Relaxed structures: Al0.0625Ga0.9375As0.5625Sb0.4375/In0.5Ga0.5As on InP(001)

Each layer is strained to the substrate's lattice, and an alloy is one quasirandom cell.

A superlattice of the two layers (Al2As39Ga34In12Sb9), relaxed in r2SCAN:
96
Lattice="8.3226 0 0 0 8.3226 0 0 0 35.0107" pbc="T T T"
Ga 4.188 0.009 0.786
Ga 4.271 4.155 0.772
Ga 8.21 4.182 0.769
Al 8.298 8.306 0.8
As 2.092 8.316 2.146
As 6.233 0.007 2.188
Sb 2.087 4.172 2.213
As 6.233 4.148 2.253
Ga 6.237 2.041 3.626
Ga 6.171 6.272 3.574
Ga 2.169 6.366 3.634
Ga 2.084 1.964 3.651
As 4.164 2.033 5.02
As 8.319 2.01 5.028
As 4.18 6.299 5.038
Sb 8.319 6.283 5.093
Ga 4.16 4.16 6.315
Ga 0.006 4.023 6.427
Ga 4.174 0.016 6.499
Ga 8.314 0.11 6.609
As 2.113 0.046 7.945
As 6.211 0.049 7.934
Sb 2.119 4.131 7.943
Sb 6.208 4.129 7.939
Ga 6.242 6.367 9.342
Ga 2.08 6.35 9.366
Ga 2.191 1.988 9.477
Ga 6.139 1.97 9.458
As 4.18 2.009 10.933
Sb 8.311 2.027 10.946
Sb 4.175 6.294 10.929
Sb 8.307 6.311 10.947
Ga 4.244 4.043 12.308
Ga 8.216 4.163 12.443
Ga 4.163 0.101 12.493
Al 0.002 0.015 12.636
Sb 2.125 4.131 13.848
As 6.176 4.129 13.84
As 6.198 0.038 13.923
As 2.126 0.056 13.946
Ga 6.111 6.228 15.209
Ga 6.214 2.102 15.327
Ga 2.228 6.32 15.289
Ga 2.101 2.034 15.44
Sb 8.31 6.186 16.637
As 8.282 2.143 16.724
As 4.198 2.069 16.798
As 4.19 6.255 16.76
Ga 4.175 4.169 18.146
Ga 8.301 4.103 18.196
Ga 4.209 8.312 18.185
In 8.275 0.06 18.301
As 2.091 4.142 19.499
As 2.217 0.012 19.623
As 6.222 4.221 19.583
As 6.101 8.242 19.753
In 2.115 6.199 21.126
Ga 6.194 6.183 21.108
In 2.15 2.119 21.164
In 6.181 2.123 21.183
As 8.206 6.231 22.525
As 0.008 2.072 22.66
As 4.268 6.125 22.655
As 4.16 2.189 22.829
Ga 4.202 4.209 24.205
In 8.285 4.195 24.176
In 4.199 8.27 24.2
In 8.275 8.272 24.18
As 2.182 4.269 25.601
As 6.141 4.166 25.72
As 2.072 8.207 25.718
As 6.24 0 25.837
In 2.113 2.115 27.121
Ga 2.118 6.197 27.114
Ga 6.209 6.208 27.135
Ga 6.199 2.119 27.151
As 0.005 6.127 28.428
As 8.219 2.196 28.543
As 4.16 6.233 28.552
As 4.257 2.081 28.664
In 8.302 8.282 29.926
Ga 4.192 4.195 29.986
Ga 8.284 4.207 29.957
Ga 4.189 8.28 29.98
As 2.069 4.17 31.283
As 6.246 4.277 31.401
As 6.164 8.2 31.44
As 2.167 8.316 31.369
In 2.082 2.111 32.9
In 6.245 2.078 32.858
In 2.094 6.213 32.924
Ga 6.222 6.24 32.919
As 4.267 6.234 34.422
As 8.212 6.253 34.394
As 4.186 2.085 34.451
As 8.302 2.073 34.474
